Relaxed structures: Rb4GeS4

In Rb4GeS4, a fraction x of the Ge atoms was replaced by Sn. Every composition used one cell of 18 atoms with 2 of these sites, and the atoms and the lattice relaxed.

Rb8SnGeS8 (F-43m), relaxed in PBEsol (VASP):
{"group": "F-43m", "cell": {"a": 13.245}, "sites": [["Ge", "4d", 0.25, 0.25, 0.75], ["Rb", "16e", 0.1061, 0.1061, 0.1061], ["Rb", "16e", 0.1076, 0.1076, 0.6076], ["S", "16e", 0.1452, 0.1452, 0.3548], ["S", "16e", 0.1518, 0.1518, 0.8482], ["Sn", "4c", 0.25, 0.25, 0.25]]}
